Relaxed structures from a DFT study of these cases:
- a Si vacancy with added H near the interface of HfO2/SiO2 on Si0.75Ge0.25(001) strained to Si
- a Si vacancy near the interface of HfO2/SiO2 on Si0.75Ge0.25(001) strained to Si

They can include metastable forms and reference structures, such as a clean host or a free molecule. Learned potentials proposed many of the starting structures, and made any amorphous part.

A periodic cell (Ge22H4Hf33O130Si99, charge -4), relaxed in r2SCAN:
288
Lattice="10.8885 0 0 0 10.8885 0 1.0626 -0.3853 38.1647" pbc="T T T"
O 2.829 2.78 0.114
O 8.288 8.144 0.137
Si 9.454 9.281 0.212
Si 4.036 3.877 0.254
Si 1.979 7.072 0.298
Si 4.052 9.406 0.306
Si 1.578 1.768 0.374
Si 7.174 6.996 0.414
Si 7.48 1.806 0.499
Si 9.121 3.579 0.511
Si 0.223 8.148 1.509
Ge 2.81 0.069 1.572
Si 5.661 2.777 1.63
Si 8.493 0.061 1.652
Ge 8.276 5.402 1.746
Si 3.046 5.523 1.653
Ge 5.569 8.197 1.656
Ge 10.933 2.772 1.802
Si 4.278 1.385 2.969
Ge 1.542 4.228 3.025
Si 9.786 6.803 2.977
Si 1.496 9.528 2.989
Ge 7.001 9.629 2.997
Si 4.314 6.815 3.129
Si 9.74 1.301 3.199
Si 6.899 4.093 3.153
Si 5.595 0.053 4.407
Ge 2.907 2.743 4.387
Si 2.889 8.207 4.389
Ge 8.383 8.169 4.371
Si 0.235 -0.038 4.49
Si 8.325 2.72 4.458
Si 0.18 5.522 4.456
Si 5.629 5.473 4.528
Si 1.557 1.373 5.833
Si 6.957 1.378 5.791
Si 4.243 4.107 5.809
Si 9.723 4.109 5.807
Si 7.019 6.828 5.836
Si 1.546 6.864 5.782
Si 4.255 9.549 5.792
Si 9.718 9.533 5.799
Ge 8.339 0.007 7.177
Si 2.949 0.058 7.192
Ge 5.593 2.733 7.184
Si 11.059 2.726 7.201
Ge 2.887 5.483 7.186
Si 8.386 5.48 7.193
Si 5.639 8.191 7.178
Ge 11.051 8.164 7.198
Si 4.337 1.306 8.618
Si 9.636 1.443 8.594
Si 1.537 4.098 8.575
Ge 7.051 4.08 8.58
Si 4.297 6.819 8.573
Si 9.705 6.815 8.624
Ge 1.542 9.584 8.578
Si 6.926 9.57 8.579
Si 10.976 0.045 9.92
Si 2.981 2.758 9.892
Si 5.647 5.444 9.944
Si 8.312 8.223 9.938
Si 5.9 0.214 10.029
Si 11.057 5.426 9.972
Ge 2.974 8.209 9.996
Ge 8.035 2.458 10.146
Si 1.548 1.401 11.134
Si 9.588 4.038 11.164
Si 4.475 9.653 11.185
Si 1.545 6.802 11.297
Si 6.979 6.832 11.298
Si 4.462 3.953 11.355
Si 9.517 9.698 11.364
Ge 3.006 0.106 12.462
Ge 10.999 2.678 12.488
Si 11.016 8.238 12.648
Ge 8.355 5.45 12.664
Si 3.027 5.457 12.658
Ge 5.671 8.23 12.722
Si 8.027 0.248 12.82
Si 5.992 2.444 12.75
Ge 1.542 4.06 13.824
Si 1.652 9.593 13.794
Si 9.73 1.333 14.032
Si 4.351 1.308 14.056
Si 7.026 4.058 14.146
Si 4.247 6.874 14.132
Si 9.736 6.855 14.065
Ge 7.011 9.556 14.368
Si 0.551 0.174 15.217
Si 2.649 2.498 15.162
Si 10.955 5.236 15.217
Si 8.774 3 15.339
Si 3.219 8.706 15.286
Si 5.857 5.723 15.41
Si 4.986 10.36 15.417
Si 8.242 7.831 15.63
O 1.587 1.359 15.689
O 9.878 4.129 15.844
O 7.058 6.736 15.871
H 0.849 5.855 16.311
O 3.043 3.339 16.505
O 11.168 10.219 16.615
O 8.219 2.202 16.665
O 2.406 8.553 16.743
H 5.166 -0.124 16.844
O 5.165 5.341 16.843
O 8.858 8.047 17.153
Si 1.247 9.329 17.586
Si 2.597 3.384 18.054
O 6.482 3.472 18.097
Si 7.895 2.677 18.173
O 1.083 3.987 18.22
O 10.042 5.905 18.18
Si 5.342 4.609 18.261
Si 9.776 7.49 18.377
O 11.196 8.26 18.352
O 2.675 1.883 18.618
O 9.249 3.454 18.658
O 1.97 10.247 18.703
O 3.84 4.186 18.75
Si 10.518 4.481 18.813
O 7.548 1.431 19.118
O 5.966 5.545 19.427
Si 2.077 0.728 19.553
O 9.053 7.74 19.83
O 0.583 1.238 19.966
O 6.731 10.003 20.11
Si 7.597 0.466 20.407
O 10.742 4.697 20.386
O 9.194 0.165 20.612
O 2.985 0.525 20.864
Si 6.403 5.13 20.942
Si 10.464 0.968 21.183
O 7.834 4.429 21.174
Si 9.206 7.94 21.441
Hf 6.004 8.731 21.433
O 5.277 4.104 21.538
O 4.144 8.109 21.61
O 6.426 6.579 21.672
O 7.121 1.134 21.788
O 3.205 5.689 21.754
O 10.337 8.911 21.898
O 10.07 2.339 22.024
Hf 9.699 4.388 21.978
O 2.84 3.089 22.198
O 9.328 6.494 22.223
O 1.607 7.719 22.242
O 7.857 8.49 22.235
Si 3.868 4.315 22.273
O 11.223 0.25 22.424
Si 3.079 7.175 22.384
O 5.425 10.146 22.723
Hf 3.139 0.999 22.769
O 11.281 4.729 23.263
Hf 0.794 9.203 23.304
O 2.722 9.95 23.433
Hf 7.588 6.589 23.519
O 4.837 1.786 23.637
Hf 6.603 0.767 23.683
O 1.675 1.764 23.879
O 3.848 4.522 23.935
O 6.463 4.937 23.945
O 3.459 7.204 24.035
Hf 10.491 1.501 24.094
O 8.862 4.799 24.093
O 8.454 1.917 24.157
O 5.916 7.572 24.198
Hf 1.864 3.788 24.298
Hf 4.506 9.196 24.403
Hf 10.45 5.984 24.84
O 11.515 7.804 24.812
O 8.813 7.397 24.901
O 10.764 10.588 24.874
O 6.383 10.057 25.011
Hf 5.036 5.864 25.107
Hf 7.481 3.546 25.171
O 3.936 0.156 25.397
O 11.03 2.989 25.391
O 1.417 5.438 25.523
O 6.528 1.661 25.599
Hf 4.505 2.17 25.847
O 2.696 3.015 26.025
O 5.557 3.963 26.074
Hf 2.139 7.245 26.212
O 3.694 8.597 26.175
O 6.77 6.192 26.407
O 3.74 5.937 26.621
O 9.916 5.916 26.735
O 8.748 9.7 26.672
Hf 8.442 7.569 26.932
Hf 10.626 10.383 26.95
Hf 6.776 10.489 26.945
O 1.618 0.724 27.141
O 7.982 3.701 27.056
O 1.366 9.069 27.105
O 10.007 1.402 27.201
Hf 3.255 10.337 27.2
Hf 0.999 2.62 27.318
O 4.565 1.25 27.614
O 6.882 8.582 27.755
Hf 6.554 4.982 28.052
O 1.925 6.81 28.229
O 10.083 7.847 28.195
O 7.236 1.088 28.289
O 10.398 3.83 28.369
Hf 8.86 2.421 28.492
O 2.254 3.75 28.488
O 4.931 3.852 28.718
Hf 3.461 5.431 28.661
O 8.129 6.076 28.713
Hf 10.056 5.783 28.889
O 5.202 6.53 28.901
O 10.657 10.277 29.039
Hf 0.892 8.467 29.173
O 2.879 9.611 29.168
Hf 5.573 1.895 29.339
Hf 5.599 8.567 29.312
O 7.297 3.411 29.545
O 0.904 1.847 29.576
O 5.412 -0.199 29.974
O 3.699 1.581 30.139
O 11.117 6.882 30.313
O 9.234 1.819 30.411
Hf 2.319 2.992 30.378
O 7.215 8.379 30.401
O 2.878 5.133 30.541
Hf 10.87 0.456 30.745
Hf 3.619 10.444 30.799
O 9.535 4.622 30.922
O 4.455 8.572 31.126
O 0.873 9.347 31.082
O 5.828 2.552 31.428
Hf 7.903 3.226 31.516
O 1.898 0.844 31.829
O 1.042 3.721 31.862
Si 7.613 8.464 31.943
Si 10.548 4.506 32.16
O 7.084 4.926 32.229
O 9.094 7.902 32.194
O 3.469 3.415 32.267
Hf 11.077 7.863 32.281
O 2.364 7.233 32.414
O 9.853 0.093 32.46
O 7.407 9.981 32.468
Hf 2.483 5.216 32.608
Si 4.8 2.628 32.682
O 7.795 1.725 32.806
O 11.169 5.83 32.836
O 6.494 7.596 32.845
O 3.181 9.853 32.959
Si 8.371 0.25 33.075
O 4.212 1.145 33.069
O 4.717 5.951 33.084
Hf 4.052 7.966 33.066
Si 2.702 0.487 33.21
Si 6.368 5.962 33.203
O 9.751 3.579 33.265
O 5.408 3.329 34.033
O 11.119 8.726 34.084
O 1.883 0.8 34.53
O 2.421 5.203 34.581
O 7.154 5.869 34.644
O 8.219 0.065 34.708
Si 9.947 3.441 34.912
O 3.417 7.617 34.978
O 11.478 2.91 35.275
O 9.229 7.467 35.412
O 8.764 2.501 35.456
O 3.458 2.559 35.531
O 9.585 4.913 35.463
Si 10.728 8.138 35.519
Si 1.924 1.988 35.635
Si 5.086 2.81 35.552
Si 8.44 6.07 35.619
Si 2.437 6.467 35.585
Si 7.773 1.234 35.722
O 6.161 1.572 35.694
O 11.81 6.993 35.878
O 5.427 3.796 36.811
O 10.783 9.21 36.778
O 1.828 1.29 37.095
O 2.825 5.881 37.065
O 7.813 6.007 37.12
O 8.094 0.755 37.226
H 5.767 9.595 37.264
H 10.693 3.635 37.366
O 4.002 7.925 37.99

A periodic cell (Ge22H4Hf33O130Si99, charge -3, net moment 1 μB), relaxed in r2SCAN:
288
Lattice="10.8885 0 0 0 10.8885 0 1.0626 -0.3853 38.1647" pbc="T T T"
O 2.844 2.779 0.07
O 8.313 8.143 0.118
Si 4.049 3.877 0.233
Si 9.477 9.281 0.209
Si 1.6 1.76 0.344
Si 2.002 7.071 0.304
Si 4.074 9.401 0.295
Si 7.206 6.992 0.416
Si 7.503 1.811 0.498
Si 9.144 3.58 0.498
Si 0.246 8.151 1.506
Ge 2.834 0.07 1.557
Si 8.515 0.06 1.644
Si 5.677 2.788 1.609
Si 3.07 5.519 1.648
Ge 5.592 8.193 1.645
Ge 8.305 5.401 1.745
Ge 0.072 2.767 1.777
Si 4.302 1.395 2.95
Ge 1.562 4.223 3.013
Si 9.812 6.803 2.973
Si 1.521 9.533 2.981
Ge 7.024 9.626 2.986
Si 6.912 4.098 3.141
Si 4.336 6.816 3.122
Si 9.768 1.302 3.184
Si 5.62 0.062 4.386
Si 8.342 2.72 4.435
Ge 2.939 2.75 4.375
Si 0.204 5.521 4.447
Si 2.913 8.211 4.381
Ge 8.407 8.171 4.365
Si 0.26 -0.035 4.481
Si 5.649 5.479 4.525
Si 1.589 1.38 5.814
Si 6.985 1.376 5.78
Si 4.259 4.121 5.811
Si 9.728 4.106 5.782
Si 7.039 6.839 5.832
Si 1.568 6.866 5.772
Si 9.747 9.53 5.794
Si 4.286 9.569 5.771
Ge 8.371 0.008 7.172
Si 2.969 0.056 7.178
Si 0.203 2.745 7.159
Ge 5.617 2.729 7.167
Ge 2.9 5.501 7.191
Si 8.406 5.481 7.18
Si 5.657 8.216 7.162
Ge 11.074 8.16 7.195
Si 4.29 1.378 8.603
Si 9.754 1.389 8.557
Si 1.527 4.106 8.559
Ge 7.004 4.138 8.562
Si 9.72 6.806 8.617
Si 4.323 6.856 8.556
Si 7.003 9.538 8.582
Ge 1.575 9.583 8.568
Si 2.971 2.84 9.906
Si 5.589 5.463 9.947
Si 11.068 0.028 9.957
Si 5.726 0.069 9.953
Ge 8.32 2.67 9.977
Si 11.078 5.446 9.975
Ge 2.974 8.204 9.994
Si 8.35 8.176 9.973
Si 1.628 1.413 11.17
Si 9.664 4.102 11.299
Si 1.574 6.798 11.34
Si 6.974 6.783 11.302
Si 4.396 9.615 11.312
Si 4.446 3.992 11.368
Si 9.674 9.573 11.367
Si 6.839 1.496 11.47
Ge 11.06 2.658 12.536
Ge 3.14 0.261 12.609
Si 3.037 5.464 12.651
Ge 5.682 8.179 12.742
Si 11.1 8.195 12.696
Si 8.261 0.037 12.786
Ge 8.203 5.336 12.756
Si 1.712 9.644 13.824
Ge 1.594 4.049 13.875
Si 9.708 6.8 14.03
Si 9.756 1.322 14.054
Si 4.597 1.537 14.171
Si 6.759 3.832 14.167
Si 4.241 6.869 14.166
Ge 7.012 9.52 14.351
Si 2.722 2.479 15.211
Si 10.9 5.179 15.193
Si 0.579 0.192 15.251
Si 8.653 2.963 15.304
Si 3.27 8.756 15.322
Si 5.846 5.667 15.416
Si 5.037 10.441 15.43
Si 8.231 7.789 15.587
O 1.61 1.376 15.727
O 9.784 4.088 15.783
O 7.067 6.678 15.851
H 0.747 5.8 16.319
O 3.044 3.339 16.57
O 8.189 2.171 16.678
O 11.189 10.249 16.66
O 2.453 8.614 16.792
O 5.121 5.388 16.873
H 5.338 10.682 16.877
O 8.858 8.04 17.111
Si 1.26 9.348 17.62
Si 2.583 3.381 18.102
O 6.46 3.511 18.096
Si 7.859 2.694 18.159
O 10.021 5.902 18.181
O 1.058 3.968 18.255
Si 5.304 4.631 18.266
Si 9.765 7.494 18.338
O 11.191 8.257 18.35
O 2.67 1.893 18.713
O 9.214 3.459 18.677
O 3.817 4.203 18.805
Si 10.491 4.48 18.808
O 1.945 10.244 18.795
O 7.481 1.47 19.13
O 5.932 5.563 19.447
Si 2.052 0.735 19.626
O 9.008 7.742 19.793
O 11.444 1.253 20.025
O 6.668 10.044 20.138
Si 7.544 0.512 20.409
O 10.714 4.718 20.388
O 9.137 0.201 20.612
O 2.924 0.543 20.975
Si 6.368 5.16 20.951
Si 10.398 0.997 21.202
O 7.806 4.492 21.23
Si 9.18 7.962 21.39
Hf 5.985 8.77 21.458
O 5.267 4.125 21.582
O 6.369 6.623 21.674
O 7.093 1.177 21.803
O 3.228 5.722 21.823
O 10.336 8.922 21.808
O 10.026 2.377 22.049
Hf 9.689 4.426 21.974
O 4.134 8.193 21.996
O 9.297 6.541 22.227
O 7.835 8.534 22.213
O 2.821 3.117 22.282
Si 3.87 4.327 22.333
O 1.546 7.68 22.312
O 11.085 0.258 22.476
Si 3.01 7.158 22.52
O 5.383 10.24 22.719
Hf 3.133 1.003 22.873
O 11.261 4.782 23.286
Hf 0.703 9.217 23.298
O 2.606 9.944 23.445
Hf 7.562 6.602 23.495
Hf 6.575 0.812 23.687
O 4.864 1.895 23.671
O 1.609 1.781 23.888
O 3.834 4.536 23.999
O 6.443 4.969 23.98
Hf 10.439 1.513 24.106
O 8.837 4.838 24.107
O 8.415 1.957 24.169
O 3.348 7.165 24.184
O 5.866 7.583 24.197
Hf 1.82 3.806 24.308
Hf 4.443 9.175 24.302
O 11.451 7.819 24.827
Hf 10.413 6.015 24.87
O 8.731 7.431 24.921
O 10.663 10.586 24.891
O 6.273 10.1 25.013
Hf 5.018 5.895 25.144
Hf 7.481 3.574 25.171
O 3.787 0.266 25.269
O 10.993 3.031 25.402
O 6.524 1.674 25.645
O 1.371 5.459 25.578
Hf 4.492 2.216 25.814
O 2.675 3.024 26.043
O 5.562 3.995 26.113
Hf 2.126 7.286 26.184
O 3.678 8.689 26.16
O 6.704 6.25 26.458
O 3.734 5.983 26.668
O 8.604 9.756 26.688
O 9.822 5.967 26.751
Hf 8.322 7.613 26.931
Hf 10.511 10.385 26.948
Hf 6.666 10.601 26.93
O 1.52 0.749 27.065
O 7.985 3.734 27.057
O 1.298 9.1 27.055
Hf 3.117 10.418 27.1
O 9.956 1.426 27.197
Hf 0.955 2.663 27.309
O 4.633 1.135 27.539
O 6.667 8.688 27.748
Hf 6.523 4.946 28.047
O 1.912 6.858 28.235
O 10.002 7.924 28.161
O 7.239 1.134 28.319
O 10.386 3.878 28.36
Hf 8.86 2.457 28.51
O 2.246 3.757 28.487
O 4.9 3.784 28.695
Hf 3.397 5.446 28.662
O 8.055 6.14 28.709
Hf 9.985 5.829 28.876
O 5.212 6.434 28.99
O 10.612 10.313 29.041
Hf 0.838 8.499 29.143
O 2.764 9.69 29.083
Hf 5.578 1.926 29.311
O 0.914 1.851 29.541
O 7.296 3.456 29.548
Hf 5.764 8.359 29.504
O 5.408 10.502 29.766
O 3.739 1.519 30.094
O 11.052 6.925 30.283
O 9.251 1.851 30.419
Hf 2.346 2.958 30.368
O 2.87 5.114 30.547
O 7.351 8.191 30.538
Hf 10.884 0.471 30.743
Hf 3.628 10.375 30.693
O 9.535 4.636 30.904
O 4.434 8.499 31.077
O 0.881 9.349 31.065
O 5.845 2.522 31.397
Hf 7.915 3.233 31.529
O 1.94 0.84 31.772
O 1.049 3.672 31.835
Si 10.566 4.484 32.125
Si 7.687 8.402 32.097
O 3.493 3.382 32.242
O 7.077 4.93 32.228
Hf 11.14 7.853 32.295
O 2.383 7.209 32.414
O 9.149 7.844 32.371
O 9.868 0.097 32.451
O 7.445 9.953 32.467
Hf 2.497 5.179 32.616
Si 4.829 2.603 32.668
O 7.792 1.708 32.788
O 11.219 5.799 32.789
O 6.49 7.589 32.936
O 3.21 9.834 32.882
O 4.257 1.118 33.045
Si 8.391 0.247 33.079
O 4.72 5.934 33.094
Hf 4.05 7.946 33.105
Si 2.743 0.471 33.156
O 9.751 3.572 33.231
Si 6.369 5.931 33.245
O 5.435 3.318 34.008
O 11.183 8.712 34.09
O 1.92 0.778 34.475
O 2.433 5.188 34.582
O 8.238 0.059 34.703
O 7.177 5.823 34.662
Si 9.969 3.426 34.887
O 3.411 7.602 34.974
O 11.498 2.878 35.222
O 8.777 2.496 35.423
O 9.627 4.904 35.43
O 9.25 7.458 35.397
O 3.477 2.545 35.483
Si 5.104 2.801 35.535
Si 10.749 8.13 35.523
Si 1.949 1.959 35.596
Si 8.477 6.051 35.623
Si 2.436 6.442 35.601
Si 7.79 1.231 35.72
O 6.179 1.563 35.672
O 11.813 6.967 35.88
O 5.439 3.797 36.782
O 10.808 9.206 36.769
O 1.857 1.266 37.054
O 2.844 5.87 37.07
O 7.861 5.983 37.121
O 8.117 0.762 37.219
H 5.787 9.585 37.248
H 10.702 3.626 37.341
O 4.023 7.918 37.972

A periodic cell (Ge22H4Hf33O130Si99, charge +1, net moment 1 μB), relaxed in r2SCAN:
288
Lattice="10.8885 0 0 0 10.8885 0 1.0626 -0.3853 38.1647" pbc="T T T"
O 2.79 2.77 0.115
Si 4.003 3.859 0.226
O 8.26 8.142 0.16
Si 9.434 9.267 0.201
Si 1.543 1.749 0.324
Si 1.95 7.048 0.289
Si 4.018 9.392 0.288
Si 7.161 6.977 0.396
Si 7.451 1.796 0.488
Si 9.089 3.569 0.493
Si 0.193 8.127 1.512
Si 8.463 0.046 1.647
Ge 2.769 0.055 1.558
Si 5.62 2.766 1.624
Ge 5.536 8.174 1.638
Si 3.017 5.5 1.651
Ge 10.898 2.746 1.775
Ge 8.245 5.382 1.75
Si 4.224 1.375 2.952
Ge 1.497 4.207 3
Si 9.746 6.788 2.97
Si 1.458 9.52 2.979
Ge 6.962 9.61 2.975
Si 6.853 4.088 3.147
Si 4.277 6.805 3.117
Si 9.706 1.291 3.187
Si 5.551 0.041 4.387
Ge 2.849 2.727 4.39
Si 8.281 2.709 4.443
Si 2.852 8.199 4.38
Ge 8.337 8.153 4.375
Si 0.131 5.493 4.451
Si 5.584 5.468 4.531
Si 0.192 10.836 4.488
Si 1.488 1.364 5.845
Si 6.913 1.361 5.768
Si 4.194 4.091 5.793
Si 9.657 4.092 5.798
Si 1.5 6.848 5.752
Si 6.97 6.824 5.849
Si 9.673 9.519 5.794
Si 4.216 9.556 5.775
Si 2.899 0.043 7.187
Ge 8.283 -0.002 7.173
Ge 5.549 2.711 7.169
Si 10.967 2.716 7.22
Ge 2.828 5.461 7.167
Si 8.338 5.458 7.206
Ge 11.005 8.137 7.184
Si 5.588 8.211 7.182
Si 1.448 4.099 8.547
Si 4.228 6.828 8.518
Ge 1.488 9.573 8.546
Si 4.238 1.36 8.608
Si 9.567 1.379 8.633
Ge 6.927 4.1 8.583
Si 9.657 6.795 8.614
Si 6.943 9.539 8.601
Si 10.957 0.007 9.932
Si 2.878 2.793 9.895
Si 5.573 5.504 9.94
Ge 2.865 8.143 9.949
Si 5.614 0.018 9.996
Si 11 5.412 9.969
Si 8.306 8.182 9.969
Ge 8.112 2.657 10.158
Si 1.508 1.383 11.124
Si 9.61 4.079 11.319
Si 4.171 4.22 11.258
Si 1.475 6.785 11.32
Si 6.944 6.816 11.31
Si 4.3 9.495 11.263
Si 9.628 9.557 11.371
Si 6.647 1.286 11.741
Ge 2.959 0.108 12.473
Ge 11.038 2.659 12.551
Ge 8.26 5.431 12.738
Si 2.939 5.566 12.73
Si 11.041 8.172 12.699
Ge 5.669 8.2 12.76
Si 8.305 -0.025 12.891
Si 4.613 1.369 13.708
Si 1.658 9.559 13.83
Ge 1.573 4.055 13.875
Si 9.816 1.317 14.1
Si 9.724 6.8 14.084
Si 6.957 4.059 14.232
Si 4.244 6.918 14.195
Ge 7.056 9.479 14.4
Si 2.871 2.514 15.072
Si 10.94 5.185 15.248
Si 0.678 0.19 15.263
Si 3.289 8.803 15.326
Si 5.064 10.491 15.274
Si 8.735 2.942 15.361
O 1.894 1.269 15.488
Si 5.82 5.738 15.483
Si 8.259 7.779 15.658
O 9.84 4.084 15.821
O 7.057 6.714 15.915
H 0.83 5.838 16.32
O 3.187 3.232 16.495
H 5.231 0.164 16.647
O 8.224 2.143 16.686
O 11.329 10.365 16.721
O 2.539 8.696 16.805
O 5.08 5.421 16.892
O 8.928 8.031 17.128
Si 1.343 9.39 17.686
Si 2.657 3.306 18.04
O 6.554 3.594 17.974
O 1.136 3.929 18.149
Si 7.905 2.718 18.172
O 10.127 5.887 18.153
Si 5.346 4.629 18.274
O 11.26 8.259 18.305
Si 9.85 7.472 18.358
O 2.704 1.818 18.638
O 9.292 3.45 18.633
O 3.874 4.121 18.76
Si 10.587 4.452 18.787
O 2.01 10.213 18.901
O 7.441 1.548 19.158
O 5.955 5.549 19.453
Si 2.119 0.744 19.684
O 9.075 7.717 19.781
O 0.625 1.286 20.045
O 6.709 10.077 20.137
Si 7.57 0.553 20.418
O 10.817 4.68 20.357
O 9.174 0.278 20.552
O 3.001 0.607 21.021
Si 6.424 5.178 20.964
Si 10.433 1.038 21.2
O 7.879 4.529 21.205
Si 9.244 7.985 21.38
Hf 6.037 8.804 21.471
O 5.328 4.144 21.603
O 6.425 6.656 21.654
O 10.409 8.956 21.728
O 7.134 1.197 21.823
O 3.299 5.753 21.813
O 10.062 2.416 22.048
Hf 9.771 4.464 21.965
O 4.184 8.228 22.021
O 9.369 6.573 22.226
O 7.902 8.563 22.197
O 2.887 3.142 22.326
O 1.587 7.691 22.296
Si 3.928 4.362 22.353
O 11.077 0.278 22.481
Si 3.052 7.182 22.516
O 5.43 10.274 22.735
Hf 3.186 1.038 22.948
O 11.327 4.811 23.291
Hf 0.731 9.23 23.273
O 2.621 9.955 23.429
Hf 7.617 6.631 23.48
Hf 6.612 0.843 23.706
O 4.937 1.956 23.744
O 1.62 1.811 23.885
O 3.872 4.6 24.008
O 6.503 5.009 23.974
Hf 10.464 1.536 24.105
O 8.893 4.855 24.09
O 8.439 1.977 24.168
O 3.38 7.208 24.193
O 5.914 7.615 24.182
Hf 1.878 3.825 24.327
Hf 4.468 9.191 24.28
O 11.492 7.822 24.805
Hf 10.457 6.025 24.884
O 8.758 7.444 24.937
O 10.665 10.598 24.881
Hf 5.07 5.926 25.137
O 6.242 10.141 25.055
O 3.739 0.336 25.211
Hf 7.535 3.604 25.166
O 11.024 3.07 25.406
O 1.406 5.475 25.618
O 6.609 1.667 25.709
Hf 4.569 2.198 25.882
O 2.742 3.006 26.053
O 5.617 4.011 26.082
Hf 2.18 7.312 26.161
O 3.737 8.769 26.18
O 6.719 6.272 26.478
O 3.783 6.02 26.66
O 8.626 9.759 26.674
O 9.811 5.985 26.758
Hf 6.845 -0.255 26.919
Hf 8.321 7.578 26.935
Hf 10.544 10.417 26.936
O 1.475 0.771 27.003
O 1.299 9.113 27.019
O 8.017 3.751 27.063
Hf 3.04 10.47 27.054
O 9.941 1.448 27.185
Hf 0.953 2.709 27.304
O 4.708 0.884 27.51
O 6.517 8.808 27.718
Hf 6.524 4.907 28.041
O 1.957 6.892 28.221
O 9.991 7.931 28.175
O 7.282 1.122 28.354
O 10.406 3.904 28.359
Hf 8.891 2.487 28.532
O 2.254 3.776 28.473
O 4.917 3.656 28.597
Hf 3.391 5.459 28.641
O 8.04 6.161 28.699
Hf 9.971 5.845 28.901
O 5.235 6.376 29.003
O 2.784 9.71 29.018
O 10.633 10.324 29.023
Hf 0.848 8.502 29.128
Hf 5.606 1.87 29.355
O 0.927 1.856 29.504
Hf 5.771 8.316 29.541
O 7.304 3.456 29.557
O 5.415 10.473 29.815
O 3.736 1.499 30.054
O 11.077 6.93 30.273
O 9.281 1.87 30.432
Hf 2.358 2.957 30.352
O 2.909 5.105 30.532
O 7.384 8.189 30.524
Hf 10.901 0.478 30.735
Hf 3.613 10.353 30.671
O 9.535 4.655 30.893
O 4.408 8.459 31.049
O 0.924 9.353 31.04
O 5.852 2.494 31.397
Hf 7.929 3.231 31.543
O 1.948 0.849 31.755
O 1.054 3.682 31.806
Si 10.574 4.495 32.109
Si 7.707 8.393 32.093
O 3.498 3.372 32.225
O 7.069 4.914 32.228
Hf 11.157 7.86 32.286
O 9.88 0.077 32.432
O 2.386 7.207 32.416
O 9.166 7.831 32.367
O 7.457 9.941 32.466
Hf 2.509 5.177 32.6
Si 4.828 2.593 32.666
O 7.808 1.698 32.791
O 11.228 5.806 32.779
O 6.494 7.579 32.91
O 3.212 9.83 32.86
Si 8.406 0.233 33.071
Si 2.745 0.467 33.142
O 4.257 1.114 33.056
O 4.713 5.932 33.088
Hf 4.048 7.943 33.108
O 9.751 3.578 33.212
Si 6.362 5.926 33.233
O 5.423 3.317 34.008
O 11.185 8.707 34.093
O 1.91 0.771 34.458
O 2.424 5.172 34.572
O 8.254 0.05 34.7
O 7.164 5.822 34.656
Si 9.959 3.422 34.867
O 3.408 7.587 34.978
O 11.484 2.876 35.222
O 8.772 2.494 35.423
O 9.617 4.897 35.425
O 9.24 7.452 35.41
O 3.466 2.526 35.501
Si 5.091 2.784 35.524
Si 10.742 8.118 35.514
Si 1.931 1.951 35.575
Si 8.467 6.043 35.604
Si 2.424 6.426 35.585
Si 7.785 1.226 35.698
O 6.173 1.555 35.665
O 11.808 6.963 35.893
O 5.413 3.768 36.797
O 10.782 9.188 36.779
O 1.818 1.259 37.044
O 2.822 5.844 37.065
O 7.844 5.965 37.111
O 8.087 0.758 37.214
H 10.66 3.631 37.349
H 5.731 9.585 37.25
O 3.96 7.912 37.996
